Relaxed point defects in NaGeS2 (P-1)

Each is one defect in a periodic cell, named by the atoms that it adds and removes. Nearby atoms may have rearranged, and its site needn't be the most stable one. Unless it was free, the lattice is the bulk crystal's, which may come from another functional.

Na in place of one S atom (Ge18Na19S35, charge +2, atomic moments summing to 0.6 μB), relaxed in r2SCAN:
72
Lattice="-0.9021 -5.7411 -10.0812 -10.5591 -8.1201 -0.0808 -10.3117 8.7227 -0.1182" pbc="T T T"
Na -11.224 2.914 -10.187
S -12.528 -11.376 -9.424
S -9 -3.029 -9.392
S -15.898 -2.783 -9.433
Ge -11.075 -3.58 -9.272
Ge -17.99 -3.332 -9.306
S -13.751 1.142 -9.273
S -10.178 -7.438 -9.249
S -17.308 -7.182 -9.239
Ge -4.066 -3.744 -9.187
Na -12.827 -8.945 -8.357
Na -16.612 -0.257 -8.351
Ge -18.441 -5.457 -8.269
Na -9.796 -0.488 -8.306
Ge -11.384 -5.816 -8.197
Ge -4.524 -5.868 -8.124
S -19.087 -2.066 -7.755
S -6.612 -6.227 -7.707
S -12.223 -2.358 -7.742
S -9.956 2.257 -7.747
S -5.151 -2.437 -7.622
Na -7.762 -3.745 -6.905
Na -14.904 -3.343 -6.886
Na -0.829 -3.961 -6.818
Na -6.093 0.091 -6.436
S -10.267 -5.221 -6.283
S -17.281 -5.036 -6.324
S -3.364 -5.421 -6.201
S -11.999 -9.44 -5.771
Ge -11.578 -3.396 -5.785
Ge -18.526 -3.132 -5.777
S -8.494 -1.178 -5.813
S -15.394 -0.889 -5.794
Ge -4.582 -3.562 -5.667
Na -9.223 1.681 -5.154
Na -5.766 -6.865 -5.11
Na -12.393 -6.747 -5.053
S -13.299 -4.059 -4.651
Ge -10.182 -1.764 -4.57
Ge -17.085 -1.512 -4.606
S -6.307 -4.094 -4.491
Ge -3.149 -1.942 -4.507
S -9.675 4.408 -4.52
S -18.371 0.316 -4.082
S -4.413 -0.07 -4.039
S -11.415 0.082 -4.036
Na -13.93 -1.387 -3.378
Na -20.844 -1.159 -3.446
Na -6.99 -1.635 -3.294
S -16.484 -2.617 -2.658
S -8.112 0.982 -2.653
S -15.124 1.195 -2.691
S -9.625 -2.878 -2.626
S -11.748 -7.355 -2.521
S -2.586 -2.986 -2.535
Ge -10.177 0.591 -2.165
Ge -17.192 0.822 -2.18
Ge -3.286 0.435 -2.054
Na -5.108 -4.795 -1.966
Na -12.138 -4.578 -1.973
Na -8.394 3.722 -2.037
S -11.307 2.297 -1.155
S -7.938 -6.156 -1.061
Ge -10.561 -1.511 -1.054
Ge -17.602 -1.33 -1.14
S -4.332 2.204 -1.072
Ge -3.728 -1.709 -1.022
S -5.795 -2.302 -0.855
S -9.105 6.181 -0.89
S -12.66 -1.93 -0.662
Na -13.769 0.68 -0.385
Na -6.878 0.243 -0.126

Ge in place of one Na atom (Ge19Na17S36, charge +1), relaxed in r2SCAN:
72
Lattice="-0.9021 -5.7411 -10.0812 -10.5591 -8.1201 -0.0808 -10.3117 8.7227 -0.1182" pbc="T T T"
Na -14.805 -5.33 -10.206
Na -7.863 -5.542 -10.139
S -8.993 -3.03 -9.363
S -16.059 -2.797 -9.393
S -12.492 -11.353 -9.326
Ge -18.125 -3.401 -9.307
S -10.425 -7.463 -9.174
S -17.477 -7.281 -9.216
Ge -11.078 -3.592 -9.223
S -13.726 1.071 -9.244
Ge -4.052 -3.78 -9.145
Na -16.609 -0.264 -8.361
Na -13.282 -8.8 -8.323
Na -9.722 -0.542 -8.272
Ge -11.5 -5.724 -8.171
Ge -18.522 -5.525 -8.234
Ge -4.476 -5.92 -8.115
S -13.588 -6.09 -7.727
S -12.193 -2.304 -7.699
S -19.307 -2.152 -7.746
S -10.076 2.287 -7.701
S -6.553 -6.267 -7.648
S -5.17 -2.485 -7.642
Na -7.834 -3.748 -6.871
Na -14.801 -3.575 -6.924
Ge -0.84 -3.93 -6.813
S -17.372 -5.049 -6.31
S -3.303 -5.395 -6.184
S -10.349 -5.242 -6.245
S -12.028 -9.615 -5.817
Ge -18.594 -3.187 -5.779
S -8.469 -1.175 -5.76
S -15.47 -1.005 -5.819
Ge -4.625 -3.572 -5.672
Ge -11.603 -3.378 -5.732
Na -12.658 -6.686 -5.156
Na -16.037 1.773 -5.179
Na -9.105 1.55 -5.123
Ge -10.167 -1.761 -4.556
Ge -17.162 -1.557 -4.607
S -9.804 4.352 -4.571
S -6.317 -4.17 -4.483
S -13.305 -3.952 -4.533
Ge -3.19 -1.993 -4.475
S -18.404 0.301 -4.107
S -4.368 -0.09 -4
S -11.424 0.096 -4.038
Na -20.881 -1.174 -3.462
Na -6.971 -1.559 -3.358
Na -13.943 -1.393 -3.407
S -16.599 -2.657 -2.656
S -11.705 -7.364 -2.594
S -9.572 -2.838 -2.592
S -8.185 0.958 -2.55
S -15.172 1.139 -2.588
S -2.594 -3.045 -2.518
Ge -17.26 0.766 -2.17
Na -12.034 -4.603 -2.053
Ge -3.229 0.394 -2.057
Ge -10.272 0.578 -2.113
Na -5.145 -4.82 -1.923
Na -8.536 3.668 -1.941
S -8.052 -6.219 -1.069
Ge -10.688 -1.557 -1.059
Ge -17.707 -1.368 -1.121
S -4.254 2.164 -1.053
S -11.345 2.316 -1.104
Ge -3.698 -1.732 -1.002
S -5.78 -2.284 -0.856
S -12.767 -2.138 -0.911
S -9.226 6.183 -0.888
Na -10.313 8.695 -0.158

Ge in place of one Na atom (Ge19Na17S36, charge +3), relaxed in r2SCAN:
72
Lattice="-0.9021 -5.7411 -10.0812 -10.5591 -8.1201 -0.0808 -10.3117 8.7227 -0.1182" pbc="T T T"
Na -7.73 -5.627 -10.108
S -8.955 -3.14 -9.556
S -12.639 -11.329 -9.37
S -10.305 -7.294 -9.288
Ge -11.073 -3.538 -9.284
S -16.097 -3.002 -9.304
S -17.398 -7.451 -9.187
Ge -18.167 -3.553 -9.205
S -13.74 1.09 -9.235
Ge -4.163 -3.799 -9.148
Na -9.521 -0.698 -8.362
Na -16.66 -0.374 -8.389
Na -13.23 -8.847 -8.262
Ge -18.47 -5.749 -8.184
Ge -11.476 -5.657 -8.215
Ge -4.557 -5.943 -8.087
S -6.635 -6.387 -7.667
S -13.526 -6.098 -7.717
S -19.344 -2.357 -7.676
S -12.052 -2.159 -7.747
S -5.246 -2.481 -7.633
S -9.963 1.875 -7.337
Na -7.721 -3.901 -7.049
Na -14.675 -3.573 -6.879
Na -1.098 -4.034 -6.801
S -10.242 -5.142 -6.339
S -3.479 -5.464 -6.122
S -17.526 -5.354 -6.112
Ge -11.444 -3.272 -5.832
S -15.649 -1.15 -5.797
S -11.957 -9.617 -5.699
Ge -4.682 -3.551 -5.664
Ge -18.697 -3.341 -5.729
S -8.31 -0.661 -5.699
Na -12.549 -6.729 -5.156
Na -5.87 -6.933 -5.072
Ge -9.086 1.587 -5.133
Ge -10.034 -1.599 -4.62
S -9.859 3.838 -4.569
S -6.462 -4.045 -4.53
S -13.08 -3.789 -4.55
Ge -3.177 -1.99 -4.484
Ge -17.286 -1.669 -4.516
S -11.208 0.411 -4.231
S -4.381 -0.078 -4.024
S -18.487 0.2 -4.007
Na -14.054 -1.364 -3.466
Na -6.761 -1.509 -3.347
Na -10.697 -9.76 -3.179
S -8.208 1.306 -2.929
S -9.387 -2.584 -2.673
S -11.784 -7.275 -2.56
S -16.679 -2.781 -2.6
S -15.204 1.159 -2.63
S -2.614 -3.058 -2.514
Ge -10.26 0.808 -2.163
Ge -3.303 0.403 -2.059
Ge -17.253 0.717 -2.132
Na -5.188 -4.814 -1.966
Na -12.072 -4.565 -1.957
Na -8.652 3.879 -1.904
S -11.333 2.51 -1.159
Ge -17.656 -1.402 -1.063
Ge -10.562 -1.388 -1.142
S -12.632 -1.937 -1.041
Ge -3.697 -1.742 -0.997
S -4.431 2.094 -1.03
S -8.113 -6.369 -0.94
S -5.78 -2.333 -0.858
S -9.216 6.321 -0.711
Na -13.913 0.402 -0.133
Na -0.129 0.085 -0.039

Ge in place of one Na atom (Ge19Na17S36, charge -1), loosely relaxed in r2SCAN:
72
Lattice="-0.9021 -5.7411 -10.0812 -10.5591 -8.1201 -0.0808 -10.3117 8.7227 -0.1182" pbc="T T T"
Na -11.218 2.969 -10.188
Na -7.982 -5.612 -10.088
S -15.946 -2.828 -9.452
S -12.614 -11.388 -9.375
S -10.438 -7.421 -9.377
Ge -18.025 -3.392 -9.287
S -8.958 -3.052 -9.299
S -17.345 -7.248 -9.233
Ge -4.147 -3.811 -9.163
S -13.816 1.047 -9.234
Ge -11.051 -3.622 -9.109
Na -13.215 -8.834 -8.425
Na -16.635 -0.335 -8.352
Ge -11.493 -5.807 -8.204
Ge -18.407 -5.521 -8.203
Na -9.773 -0.57 -8.208
Ge -4.587 -5.94 -8.108
S -13.601 -6.16 -7.812
S -19.125 -2.09 -7.765
S -6.664 -6.315 -7.648
S -5.263 -2.511 -7.65
S -9.938 2.204 -7.631
S -12.11 -2.406 -7.546
Na -14.661 -3.582 -6.951
Na -7.978 -3.767 -6.773
Na -0.869 -4 -6.749
S -17.186 -4.961 -6.355
S -10.332 -5.593 -6.285
S -3.442 -5.447 -6.18
S -12.095 -9.558 -5.775
Ge -18.472 -3.144 -5.803
S -15.361 -0.965 -5.831
Ge -4.69 -3.578 -5.684
Ge -11.448 -3.635 -5.602
S -8.749 -1.045 -5.612
Na -12.725 -6.818 -5.207
Na -5.73 -6.93 -5.083
Ge -9.119 1.438 -5.03
Ge -17.05 -1.547 -4.614
S -13.301 -4.166 -4.542
S -6.399 -4.131 -4.48
Ge -3.243 -1.989 -4.495
S -9.604 4.417 -4.516
Ge -10.511 -1.762 -4.352
S -18.333 0.296 -4.1
S -11.365 1.343 -4.141
S -4.484 -0.125 -3.978
Na -13.73 -1.421 -3.6
Na -20.882 -1.184 -3.48
Na -7.124 -1.584 -3.345
S -11.791 -7.42 -2.562
S -16.498 -2.628 -2.643
S -15.106 1.167 -2.649
S -2.662 -3.068 -2.529
S -9.529 -2.977 -2.515
S -8.22 1.007 -2.524
Ge -17.181 0.787 -2.176
Ge -10.399 0.767 -2.23
Ge -3.325 0.366 -2.058
Na -12.037 -4.626 -2.037
Na -5.157 -4.824 -1.94
Na -8.506 3.717 -1.924
Ge -10.698 -1.518 -1.279
S -7.973 -6.214 -1.053
S -12.789 -2.078 -1.052
Ge -17.606 -1.34 -1.115
Ge -3.767 -1.763 -1.006
S -4.391 2.103 -1.05
S -5.848 -2.323 -0.855
S -11.323 2.409 -0.926
S -9.137 6.237 -0.86
Na -13.838 0.429 -0.188

Ge in place of one Na atom (Ge19Na17S36, charge -3), loosely relaxed in r2SCAN:
72
Lattice="-0.9021 -5.7411 -10.0812 -10.5591 -8.1201 -0.0808 -10.3117 8.7227 -0.1182" pbc="T T T"
Na -15.068 -5.552 -10.168
S -16.825 -7.829 -9.74
S -13.914 0.374 -9.526
S -8.988 -3.112 -9.374
S -16.058 -3.021 -9.424
S -12.568 -11.35 -9.198
S -10.418 -7.436 -9.171
Ge -18.14 -3.674 -9.184
Ge -11.089 -3.595 -9.217
Ge -4.006 -4.247 -8.847
Na -6.379 -9.1 -8.422
Na -9.168 -0.535 -8.418
Na -13.573 -8.86 -8.332
Ge -11.537 -5.729 -8.169
Ge -18.77 -5.843 -8.071
S -19.226 -2.084 -7.873
S -6.505 -6.362 -7.756
Ge -4.205 -6.61 -7.723
S -13.621 -6.07 -7.719
S -5.232 -2.665 -7.655
S -12.17 -2.287 -7.694
S -10.464 2.638 -7.514
Na -7.724 -3.92 -6.906
Na -14.891 -3.549 -6.936
Ge -1.005 -3.806 -6.779
S -10.373 -5.24 -6.239
S -17.505 -4.91 -6.222
S -15.447 -0.907 -5.963
Ge -18.678 -3.036 -5.871
S -12.205 -9.193 -5.8
S -8.452 -1.134 -5.782
S -3.023 -4.87 -5.713
Ge -11.578 -3.347 -5.742
Ge -4.653 -3.391 -5.597
Na -5.817 -6.856 -5.124
Na -9.266 1.79 -5.115
Na -12.761 -6.59 -5.042
Ge -17.183 -1.473 -4.8
Ge -10.137 -1.728 -4.572
S -6.349 -4.137 -4.45
S -13.289 -3.873 -4.531
Ge -3.362 -1.669 -4.537
S -9.778 4.589 -4.458
S -18.352 0.369 -4.102
S -11.409 0.111 -4.032
S -4.522 0.187 -3.826
Na -13.995 -1.333 -3.476
Na -6.94 -1.503 -3.436
Na -10.632 -9.778 -3.308
S -16.548 -2.699 -2.994
S -2.701 -2.936 -2.756
S -15.05 1.184 -2.728
S -9.507 -2.791 -2.622
S -8.176 1.037 -2.616
S -11.804 -7.334 -2.449
Ge -17.11 0.706 -2.198
Ge -10.234 0.621 -2.112
Na -8.444 3.797 -2.016
Na -5.226 -4.882 -1.9
Ge -3.334 0.35 -1.877
Na -12.391 -4.68 -1.812
Ge -17.318 -1.498 -1.184
S -7.944 -6.338 -1.079
Ge -3.788 -1.893 -1.054
Ge -10.625 -1.529 -1.079
S -11.323 2.35 -1.108
S -5.931 -2.322 -1.008
S -12.703 -2.081 -0.947
S -4.307 2.025 -0.77
S -8.92 6.302 -0.806
Na -10.315 -7.934 -0.094
Na -6.71 0.238 -0.1

Ge in place of one Na atom (Ge19Na17S36, charge -2, atomic moments summing to 0.7 μB), loosely relaxed in r2SCAN:
72
Lattice="-0.9021 -5.7411 -10.0812 -10.5591 -8.1201 -0.0808 -10.3117 8.7227 -0.1182" pbc="T T T"
Na -14.99 -5.511 -10.191
S -17.121 -7.54 -9.479
S -16 -2.971 -9.458
S -13.889 0.527 -9.487
S -8.997 -3.04 -9.366
S -12.579 -11.446 -9.173
S -10.438 -7.445 -9.187
Ge -11.082 -3.582 -9.227
Ge -18.089 -3.528 -9.23
Ge -4.062 -4.262 -8.887
Na -6.365 -9.079 -8.415
Na -13.509 -8.877 -8.34
Na -9.477 -0.47 -8.343
Ge -11.528 -5.719 -8.184
Ge -18.613 -5.661 -8.114
S -6.639 -6.377 -7.786
S -19.115 -2.04 -7.817
Ge -4.352 -6.574 -7.719
S -13.613 -6.079 -7.734
S -5.207 -2.67 -7.657
S -12.186 -2.285 -7.706
S -10.265 2.489 -7.562
Na -7.739 -3.891 -6.907
Na -14.855 -3.56 -6.941
Ge -1.033 -3.835 -6.771
S -10.364 -5.228 -6.257
S -17.424 -4.965 -6.216
S -15.441 -0.952 -5.918
S -12.147 -9.3 -5.836
Ge -11.59 -3.349 -5.753
Ge -18.623 -3.086 -5.821
S -8.463 -1.134 -5.792
S -2.912 -4.863 -5.651
Ge -4.603 -3.424 -5.608
Na -5.856 -6.896 -5.157
Na -12.694 -6.625 -5.088
Na -9.194 1.711 -5.099
Ge -17.149 -1.508 -4.723
Ge -10.148 -1.729 -4.579
S -6.311 -4.164 -4.48
S -13.292 -3.897 -4.539
Ge -3.317 -1.706 -4.54
S -9.74 4.509 -4.465
S -18.377 0.332 -4.103
S -11.415 0.117 -4.045
S -4.465 0.17 -3.894
Na -13.966 -1.354 -3.471
Na -20.94 -1.1 -3.451
Na -6.933 -1.518 -3.447
S -16.54 -2.683 -2.843
S -2.671 -2.934 -2.73
S -15.101 1.16 -2.714
S -9.552 -2.801 -2.618
S -8.189 1.005 -2.583
S -11.772 -7.342 -2.482
Ge -17.163 0.726 -2.199
Ge -10.26 0.609 -2.114
Na -5.165 -4.864 -1.96
Na -8.508 3.748 -1.985
Na -12.272 -4.675 -1.882
Ge -3.31 0.372 -1.925
Ge -17.473 -1.437 -1.161
Ge -3.771 -1.85 -1.065
Ge -10.666 -1.537 -1.076
S -11.332 2.35 -1.117
S -7.978 -6.304 -1.049
S -5.899 -2.322 -1.018
S -12.746 -2.118 -0.946
S -9.046 6.272 -0.85
S -4.292 2.053 -0.823
Na -20.717 0.687 -0.217
Na -6.756 0.262 -0.126

Ge in place of one S atom (Ge19Na18S35, charge +2), loosely relaxed in r2SCAN:
72
Lattice="-0.9021 -5.7411 -10.0812 -10.5591 -8.1201 -0.0808 -10.3117 8.7227 -0.1182" pbc="T T T"
Na -8.093 -5.669 -10.078
S -12.488 -11.405 -9.588
Ge -3.993 -3.933 -9.354
S -16.001 -2.721 -9.432
S -13.932 0.858 -9.348
Ge -11.12 -3.584 -9.172
Ge -18.071 -3.26 -9.244
S -9.005 -3.144 -9.242
S -10.524 -7.429 -9.149
S -17.203 -7.003 -9.126
Na -13.501 -8.786 -8.605
Ge -4.541 -6.027 -8.25
Na -6.433 -8.971 -8.232
Na -9.629 -0.589 -8.16
Ge -11.605 -5.708 -8.117
Ge -18.487 -5.373 -8.148
S -5.093 -2.593 -7.851
S -8.922 -10.6 -7.708
S -6.622 -6.244 -7.748
S -13.682 -6.132 -7.687
S -12.2 -2.24 -7.685
S -9.986 2.209 -7.687
Na -0.931 -4.152 -7.101
Na -14.868 -3.47 -6.922
Na -7.863 -3.815 -6.842
S -3.359 -5.566 -6.353
S -10.468 -5.231 -6.18
S -17.577 -4.757 -6.104
Ge -4.553 -3.669 -5.861
S -15.487 -0.865 -5.853
Ge -18.684 -2.782 -5.818
Ge -11.627 -3.295 -5.717
S -8.427 -1.211 -5.747
Na -9.002 1.465 -5.165
Na -5.744 -6.844 -5.122
Na -12.941 -6.423 -5.076
Ge -11.27 -9.374 -4.964
S -10.138 5.193 -4.696
S -6.272 -4.094 -4.634
Ge -17.135 -1.351 -4.56
S -13.352 -3.794 -4.511
Ge -3.051 -2.227 -4.517
Ge -10.154 -1.709 -4.549
S -4.326 -0.324 -4.192
S -11.345 0.207 -4.058
S -18.378 0.466 -4.007
Na -13.893 -1.154 -3.508
Na -6.93 -1.537 -3.435
S -11.63 -8.118 -2.836
S -16.395 -2.464 -2.662
S -9.588 -2.767 -2.577
S -8.129 1.064 -2.57
S -15.121 1.306 -2.628
S -3.14 -3.448 -2.548
Ge -3.276 0.03 -2.226
Na -12.071 -4.479 -2.07
Ge -10.215 0.689 -2.121
Ge -17.18 0.898 -2.138
Na -5.536 -4.799 -1.973
Na -10.875 5.191 -2.039
Na -7.642 3.618 -1.657
S -4.031 1.983 -1.372
Ge -10.691 -1.445 -1.077
S -11.327 2.392 -1.079
S -8.038 -6.161 -1
S -12.788 -1.964 -1.029
Ge -3.976 -1.957 -1.038
Ge -17.45 -1.234 -1.036
S -6.085 -2.31 -0.863
S -8.859 6.055 -0.682
Na -20.618 0.543 -0.353
Na -13.929 0.518 -0.133

Ge in place of one S atom (Ge19Na18S35, charge +4), loosely relaxed in r2SCAN:
72
Lattice="-0.9021 -5.7411 -10.0812 -10.5591 -8.1201 -0.0808 -10.3117 8.7227 -0.1182" pbc="T T T"
Na -11.224 2.852 -10.097
S -10.142 -7.437 -9.356
Ge -11.683 -3.588 -9.383
S -9.397 -3.516 -9.385
S -16 -2.798 -9.427
S -12.529 -11.345 -9.342
Ge -18.088 -3.375 -9.272
S -13.814 1.11 -9.277
S -17.316 -7.225 -9.209
Ge -4.066 -3.741 -9.16
Ge -10.521 -5.43 -8.544
Na -13.303 -8.957 -8.394
Na -6.36 -8.986 -8.262
Ge -18.465 -5.521 -8.22
Na -9.765 -0.535 -8.24
Ge -4.57 -5.874 -8.144
S -6.674 -6.197 -7.751
S -19.184 -2.065 -7.76
S -12.503 -2.408 -7.689
S -5.184 -2.402 -7.671
S -9.99 2.17 -7.746
Na -11.154 4.59 -7.027
Na -7.695 -3.661 -6.882
Na -15.133 -3.428 -6.865
S -10.115 -5.103 -6.377
S -3.406 -5.399 -6.213
S -17.405 -5.042 -6.24
Ge -13.954 -6.899 -5.959
S -12.317 -8.749 -5.79
Ge -11.738 -3.572 -5.83
Ge -18.637 -3.139 -5.804
S -8.765 -1.318 -5.791
Ge -4.604 -3.518 -5.748
S -15.427 -0.963 -5.737
Na -9.274 1.602 -5.206
Na -5.776 -6.873 -5.104
S -13.31 -4.783 -4.802
Na -10.39 -7.141 -4.69
Ge -17.149 -1.596 -4.597
S -9.852 4.487 -4.584
S -6.269 -4.024 -4.494
Ge -10.437 -1.829 -4.548
Ge -3.264 -1.82 -4.512
S -11.63 0.043 -4.061
S -4.493 0.108 -3.972
S -18.445 0.231 -4.042
Na -7.207 -1.617 -3.412
Na -20.843 -1.315 -3.177
Na -14.089 -1.234 -3.245
S -8.319 1.002 -2.703
S -9.802 -2.897 -2.62
S -2.608 -2.896 -2.62
S -16.52 -2.651 -2.639
S -15.268 1.209 -2.633
S -11.677 -7.403 -2.388
Na -8.397 3.729 -2.254
Ge -10.378 0.599 -2.22
Ge -17.317 0.773 -2.111
Ge -3.23 0.483 -1.999
Na -5.204 -4.808 -1.935
Na -12.121 -4.626 -1.864
S -11.674 2.289 -1.308
Ge -10.709 -1.489 -1.061
Ge -17.628 -1.404 -1.067
S -4.276 2.261 -1.075
S -8.091 -6.228 -1.006
S -5.816 -2.253 -0.963
Ge -3.746 -1.684 -1.039
S -9.095 5.963 -0.78
S -12.783 -1.963 -0.683
Na -6.7 0.287 -0.367
Na -14.168 0.468 -0.235

Ge in place of one S atom (Ge19Na18S35, charge -2), relaxed in r2SCAN:
72
Lattice="-0.9021 -5.7411 -10.0812 -10.5591 -8.1201 -0.0808 -10.3117 8.7227 -0.1182" pbc="T T T"
Na -11.191 2.97 -10.183
Na -8.088 -5.598 -10.119
S -12.574 -11.367 -9.362
Ge -11.232 -3.416 -9.39
S -15.953 -2.842 -9.443
Ge -18.045 -3.362 -9.277
S -9.029 -3.061 -9.298
S -10.471 -7.356 -9.221
S -17.382 -7.242 -9.23
Ge -4.106 -3.783 -9.15
S -13.761 1.075 -9.232
Na -13.112 -8.75 -8.379
Na -16.632 -0.347 -8.34
Ge -11.532 -5.563 -8.232
Ge -18.46 -5.507 -8.228
Na -9.684 -0.578 -8.242
Ge -4.537 -5.92 -8.104
S -6.616 -6.312 -7.663
S -13.603 -6.086 -7.708
S -19.168 -2.096 -7.716
S -9.988 2.228 -7.7
S -5.22 -2.503 -7.63
S -12.184 -2.268 -7.581
Na -7.894 -3.78 -6.858
Na -14.718 -3.579 -6.927
Na -0.871 -3.985 -6.762
S -17.321 -5.046 -6.292
S -3.392 -5.441 -6.169
S -10.354 -5.247 -6.237
S -12.044 -9.51 -5.774
Ge -18.596 -3.203 -5.756
S -8.404 -1.205 -5.758
S -15.45 -1.015 -5.807
Ge -4.639 -3.567 -5.657
Ge -11.55 -3.385 -5.693
Na -12.634 -6.697 -5.179
Na -16.039 1.763 -5.194
Na -9.073 1.523 -5.099
Ge -17.145 -1.594 -4.598
S -13.259 -3.975 -4.478
Ge -3.202 -1.931 -4.498
Ge -10.115 -1.787 -4.544
S -6.32 -4.171 -4.446
S -9.711 4.307 -4.446
S -11.412 0.024 -4.128
S -18.399 0.269 -4.118
S -4.45 -0.06 -3.978
Na -20.881 -1.229 -3.468
Na -13.876 -1.391 -3.417
Na -7.018 -1.565 -3.314
S -11.759 -7.385 -2.557
S -9.562 -2.835 -2.585
S -16.533 -2.634 -2.626
S -15.139 1.144 -2.616
S -2.605 -3.026 -2.538
S -8.216 0.881 -2.55
Ge -17.229 0.787 -2.187
Ge -10.418 0.836 -2.15
Ge -3.296 0.396 -2.051
Na -11.989 -4.576 -2.001
Na -15.337 3.869 -2.039
Na -8.521 3.596 -1.888
Ge -11.735 2.707 -1.288
Ge -10.709 -1.397 -1.151
S -7.985 -6.193 -1.061
Ge -17.65 -1.338 -1.109
Ge -3.717 -1.745 -1
S -4.359 2.127 -1.031
S -12.769 -2.13 -0.928
S -9.167 6.199 -0.885
S -5.787 -2.336 -0.843
Na -13.787 0.432 -0.158

Ge in place of one S atom (Ge19Na18S35, charge -4), relaxed in r2SCAN:
72
Lattice="-0.9021 -5.7411 -10.0812 -10.5591 -8.1201 -0.0808 -10.3117 8.7227 -0.1182" pbc="T T T"
Na -14.605 -5.296 -10.201
Na -11.288 2.929 -10.134
S -10.413 -8.094 -9.545
S -15.914 -2.907 -9.53
S -12.673 -11.414 -9.352
Ge -18.171 -2.821 -9.379
S -17.423 -7.049 -9.2
Ge -4.2 -3.883 -9.223
S -8.904 -3.158 -9.23
S -13.834 1.013 -9.211
Ge -10.891 -4.117 -8.92
Na -13.361 -8.809 -8.498
Na -16.5 -0.356 -8.483
Ge -18.625 -5.137 -8.434
Na -9.632 -0.556 -8.321
Ge -4.626 -5.994 -8.125
S -12.157 -2.525 -7.765
Ge -11.137 -6.456 -7.688
S -6.713 -6.37 -7.664
S -13.416 -6.173 -7.703
S -5.29 -2.567 -7.748
S -10.063 2.251 -7.724
S -9.757 -10.394 -6.992
Na -14.841 -3.6 -7.017
Na -11.387 4.455 -6.841
Na -7.863 -3.765 -6.732
S -17.585 -4.663 -6.393
S -3.472 -5.571 -6.215
Ge -11.158 -8.834 -5.924
S -15.634 -1.009 -5.861
S -8.499 -1.06 -5.829
S -10.286 -4.946 -5.685
Ge -4.45 -3.493 -5.71
Ge -11.685 -3.26 -5.683
Ge -18.96 -2.997 -5.594
Na -9.024 1.664 -5.159
Na -5.843 -6.889 -5.084
Na -12.792 -6.368 -5.03
Ge -2.637 -1.837 -5.012
Ge -10.268 -1.592 -4.679
Ge -17.301 -1.529 -4.574
S -6.183 -4.025 -4.498
S -13.452 -3.784 -4.503
S -4.127 -0.21 -4.219
S -9.907 4.234 -4.231
S -18.475 0.34 -4.073
S -11.386 0.297 -3.999
Na -13.993 -1.274 -3.484
Na -6.954 -1.554 -3.441
Na -10.508 6.777 -3.12
S -9.61 -2.843 -2.888
S -15.121 1.147 -2.703
S -16.569 -2.55 -2.622
S -11.697 -7.403 -2.517
S -8.106 0.934 -2.546
S -12.918 5.346 -2.436
Ge -17.229 0.9 -2.212
Na -12.06 -4.633 -2.058
Ge -3.215 0.171 -2.132
Ge -10.192 0.498 -2.055
Na -5.056 -4.844 -1.961
Na -8.676 3.586 -1.713
S -7.914 -6.007 -1.379
Ge -10.632 -1.715 -1.19
S -4.368 1.929 -1.172
S -12.787 -2.108 -1.082
Ge -3.682 -1.967 -1.084
Ge -17.615 -1.221 -1.085
S -5.825 -2.294 -0.905
S -11.201 2.082 -0.856
S -9.124 6.228 -0.829
Na -6.915 0.169 -0.08

Ge in place of one S atom (Ge19Na18S35, charge +3, atomic moments summing to 0.7 μB), relaxed in r2SCAN:
72
Lattice="-0.9021 -5.7411 -10.0812 -10.5591 -8.1201 -0.0808 -10.3117 8.7227 -0.1182" pbc="T T T"
Na -11.225 2.807 -10.071
Ge -12.133 -3.637 -9.465
S -9.783 -3.68 -9.427
S -15.978 -2.811 -9.421
S -12.477 -11.358 -9.326
S -10.227 -7.468 -9.35
Ge -18.068 -3.391 -9.264
S -13.82 1.136 -9.28
S -17.263 -7.213 -9.23
Ge -4.029 -3.695 -9.158
Na -12.96 -8.867 -8.461
Ge -10.862 -5.492 -8.439
Na -6.353 -8.985 -8.249
Ge -4.554 -5.83 -8.151
Ge -18.432 -5.545 -8.224
Na -10.072 -0.655 -8.194
S -6.651 -6.178 -7.757
S -19.164 -2.082 -7.754
S -5.125 -2.349 -7.673
S -9.953 2.133 -7.743
S -12.488 -2.344 -7.489
Na -7.69 -3.642 -6.976
Na -11.126 4.556 -7.01
Na -15.061 -3.405 -6.847
S -10.045 -5.094 -6.335
S -3.391 -5.379 -6.21
S -17.367 -5.044 -6.248
Ge -13.851 -6.859 -5.953
Ge -11.656 -3.584 -5.791
Ge -4.578 -3.483 -5.757
Ge -18.622 -3.16 -5.795
S -8.714 -1.329 -5.844
S -12.238 -8.757 -5.744
S -15.47 -0.946 -5.735
Na -9.187 1.532 -5.229
Na -5.785 -6.857 -5.107
S -13.222 -4.83 -4.737
Na -10.423 -7.025 -4.579
Ge -10.359 -1.863 -4.554
Ge -17.173 -1.591 -4.581
S -9.834 4.445 -4.584
S -6.248 -4.001 -4.516
Ge -3.24 -1.788 -4.507
S -11.564 -0.004 -4.128
S -4.463 0.146 -3.984
S -18.477 0.232 -4.025
Na -7.163 -1.583 -3.442
Na -14.055 -1.21 -3.292
Na -20.845 -1.346 -3.186
S -8.246 0.97 -2.74
S -9.716 -2.853 -2.593
S -2.627 -2.867 -2.601
S -16.526 -2.651 -2.639
S -15.279 1.208 -2.635
S -11.685 -7.445 -2.317
Ge -10.35 0.673 -2.286
Ge -17.324 0.763 -2.105
Na -8.589 3.642 -2.146
Ge -3.252 0.514 -1.98
Na -5.171 -4.807 -1.943
Na -12.051 -4.614 -1.861
S -11.577 2.468 -1.72
Ge -17.619 -1.414 -1.057
Ge -10.69 -1.424 -1.093
S -4.237 2.323 -1.067
S -8.08 -6.23 -0.991
Ge -3.782 -1.652 -1.029
S -5.834 -2.276 -0.95
S -12.769 -1.972 -0.765
S -9.087 5.969 -0.757
Na -6.982 0.148 -0.265
Na -14.146 0.435 -0.25
